Relaxed structures: monolayer Bi2Se3 on Pd(110)

The learned potential PET-MAD placed the sheet on the contact. DFT then relaxed the sheet and the contact's outer planes.

The sheet on a slab of the contact (Bi16Pd66Se24), relaxed in r2SCAN+rVV10:
106
Lattice="8.2589 0 0 0 14.3049 0 0 0 29.9124" pbc="T T F"
Pd 6.006 0.65 7.034
Pd 1.502 1.951 7.034
Pd 5.256 3.251 7.034
Pd 0.751 4.552 7.034
Pd 4.505 5.852 7.034
Pd 0 7.152 7.034
Pd 3.754 8.453 7.034
Pd 7.508 9.753 7.034
Pd 3.003 11.054 7.034
Pd 6.757 12.354 7.034
Pd 2.252 13.655 7.034
Pd 0 0 8.284
Pd 3.754 1.3 8.284
Pd 7.508 2.601 8.284
Pd 3.003 3.901 8.284
Pd 6.757 5.202 8.284
Pd 2.252 6.502 8.284
Pd 6.006 7.803 8.284
Pd 1.502 9.103 8.284
Pd 5.256 10.404 8.284
Pd 0.751 11.704 8.284
Pd 4.505 13.004 8.284
Pd 6.006 0.65 9.708
Pd 1.502 1.951 9.708
Pd 5.256 3.251 9.708
Pd 0.751 4.552 9.708
Pd 4.505 5.852 9.708
Pd 0 7.152 9.708
Pd 3.754 8.453 9.708
Pd 7.508 9.753 9.708
Pd 3.003 11.054 9.708
Pd 6.757 12.354 9.708
Pd 2.252 13.655 9.708
Pd 0 0 11.068
Pd 3.754 1.3 11.068
Pd 7.508 2.601 11.068
Pd 3.003 3.901 11.068
Pd 6.757 5.202 11.068
Pd 2.252 6.502 11.068
Pd 6.006 7.803 11.068
Pd 1.502 9.103 11.068
Pd 5.256 10.404 11.068
Pd 0.751 11.704 11.068
Pd 4.505 13.004 11.068
Pd 6.001 0.66 12.423
Pd 1.525 1.945 12.429
Pd 4.462 5.841 12.445
Pd 0.026 7.138 12.372
Pd 3.742 8.443 12.444
Pd 7.492 9.766 12.438
Pd 6.782 12.361 12.448
Pd 2.253 13.629 12.443
Pd 5.251 3.278 12.463
Pd 0.768 4.524 12.507
Pd 2.973 11.032 12.453
Pd 4.502 12.96 13.724
Pd 5.93 7.862 13.847
Pd 1.497 9.128 13.759
Pd 5.241 10.433 13.762
Pd 8.238 14.229 13.796
Pd 3.852 1.242 13.859
Pd 7.444 2.546 13.862
Pd 6.77 5.239 13.878
Pd 0.745 11.679 13.857
Pd 3.045 3.825 14.058
Pd 2.256 6.487 14.066
Se 8.201 7.312 14.791
Se 1.579 1.493 14.873
Se 4.566 5.862 14.98
Se 5.665 1.89 15.404
Bi 0.627 4.324 15.375
Se 6.008 9.531 15.92
Se 8.196 12.918 15.924
Se 2.116 9.585 16.029
Se 4.031 12.961 16.069
Bi 3.877 3.551 16.74
Bi 2.182 6.9 16.907
Bi 8.149 10.583 17.527
Bi 6.092 14.254 17.523
Bi 1.91 14.301 17.563
Bi 6.153 6.911 17.7
Bi 4.163 10.677 17.655
Se 6.163 4.56 19.178
Se 4.167 8.088 19.235
Se 8.198 8.107 19.206
Se 2.045 4.576 19.284
Se 1.944 11.963 19.347
Se 4.094 1.061 19.384
Se 8.187 1.1 19.397
Se 6.18 11.88 19.418
Bi 4.069 5.695 21.077
Bi 8.218 5.735 21.122
Bi 2 2.345 21.196
Bi 6.183 9.297 21.327
Bi 4.054 13.077 21.333
Bi 8.243 13.101 21.331
Bi 6.123 2.269 21.356
Bi 2.03 9.377 21.394
Se 2.035 6.972 22.712
Se 6.186 6.954 22.748
Se 4.06 3.469 22.832
Se 8.224 3.474 22.83
Se 4.086 10.526 22.834
Se 0.002 10.551 22.841
Se 2.022 14.236 22.89
Se 6.117 14.251 22.913

The sheet on a slab of the contact (Bi16Pd77Se24), relaxed in r2SCAN+rVV10:
117
Lattice="8.2589 0 0 0 14.3049 0 0 0 31.2994" pbc="T T F"
Pd 0 0 7.047
Pd 3.754 1.3 7.047
Pd 7.508 2.601 7.047
Pd 3.003 3.901 7.047
Pd 6.757 5.202 7.047
Pd 2.252 6.502 7.047
Pd 6.006 7.803 7.047
Pd 1.502 9.103 7.047
Pd 5.256 10.404 7.047
Pd 0.751 11.704 7.047
Pd 4.505 13.004 7.047
Pd 6.006 0.65 8.291
Pd 1.502 1.951 8.291
Pd 5.256 3.251 8.291
Pd 0.751 4.552 8.291
Pd 4.505 5.852 8.291
Pd 0 7.152 8.291
Pd 3.754 8.453 8.291
Pd 7.508 9.753 8.291
Pd 3.003 11.054 8.291
Pd 6.757 12.354 8.291
Pd 2.252 13.655 8.291
Pd 0 0 9.714
Pd 3.754 1.3 9.714
Pd 7.508 2.601 9.714
Pd 3.003 3.901 9.714
Pd 6.757 5.202 9.714
Pd 2.252 6.502 9.714
Pd 6.006 7.803 9.714
Pd 1.502 9.103 9.714
Pd 5.256 10.404 9.714
Pd 0.751 11.704 9.714
Pd 4.505 13.004 9.714
Pd 6.006 0.65 11.076
Pd 1.502 1.951 11.076
Pd 5.256 3.251 11.076
Pd 0.751 4.552 11.076
Pd 4.505 5.852 11.076
Pd 0 7.152 11.076
Pd 3.754 8.453 11.076
Pd 7.508 9.753 11.076
Pd 3.003 11.054 11.076
Pd 6.757 12.354 11.076
Pd 2.252 13.655 11.076
Pd 0 0 12.445
Pd 3.754 1.3 12.445
Pd 7.508 2.601 12.445
Pd 3.003 3.901 12.445
Pd 6.757 5.202 12.445
Pd 2.252 6.502 12.445
Pd 6.006 7.803 12.445
Pd 1.502 9.103 12.445
Pd 5.256 10.404 12.445
Pd 0.751 11.704 12.445
Pd 4.505 13.004 12.445
Pd 0.019 7.141 13.743
Pd 6 0.663 13.799
Pd 1.527 1.946 13.794
Pd 5.252 3.277 13.846
Pd 4.464 5.84 13.813
Pd 3.739 8.442 13.819
Pd 7.489 9.764 13.817
Pd 2.976 11.036 13.83
Pd 6.778 12.355 13.819
Pd 2.253 13.632 13.824
Pd 0.768 4.527 13.882
Pd 1.502 9.143 15.144
Pd 4.509 12.959 15.102
Pd 5.918 7.858 15.239
Pd 5.231 10.433 15.152
Pd 0.741 11.681 15.24
Pd 8.22 14.225 15.174
Pd 3.855 1.233 15.254
Pd 7.454 2.553 15.254
Pd 6.768 5.24 15.262
Pd 2.243 6.49 15.444
Pd 3.038 3.816 15.457
Se 8.205 7.337 16.139
Se 1.563 1.507 16.205
Se 4.55 5.859 16.307
Se 5.669 1.898 16.779
Bi 0.627 4.358 16.761
Se 6.027 9.532 17.297
Se 8.228 12.923 17.302
Se 2.152 9.557 17.419
Se 4.049 12.966 17.449
Bi 3.861 3.534 18.137
Bi 2.238 6.873 18.318
Bi 1.941 0.016 18.945
Bi 8.183 10.575 18.893
Bi 6.118 14.253 18.894
Bi 4.184 10.683 19.033
Bi 6.139 6.904 19.075
Se 6.179 4.571 20.585
Se 4.193 8.105 20.644
Se 8.205 8.1 20.564
Se 2.068 4.588 20.67
Se 1.967 11.995 20.706
Se 4.123 1.066 20.764
Se 8.207 1.119 20.772
Se 6.208 11.89 20.795
Bi 4.089 5.707 22.473
Bi 8.231 5.745 22.503
Bi 2.023 2.349 22.584
Bi 6.144 2.277 22.741
Bi 6.206 9.306 22.702
Bi 0.003 13.114 22.707
Bi 4.081 13.086 22.707
Bi 2.045 9.384 22.771
Se 2.048 6.995 24.099
Se 6.211 6.967 24.136
Se 4.081 3.475 24.221
Se 8.248 3.483 24.212
Se 4.106 10.531 24.203
Se 0.028 10.573 24.218
Se 2.048 14.247 24.269
Se 6.14 14.253 24.294
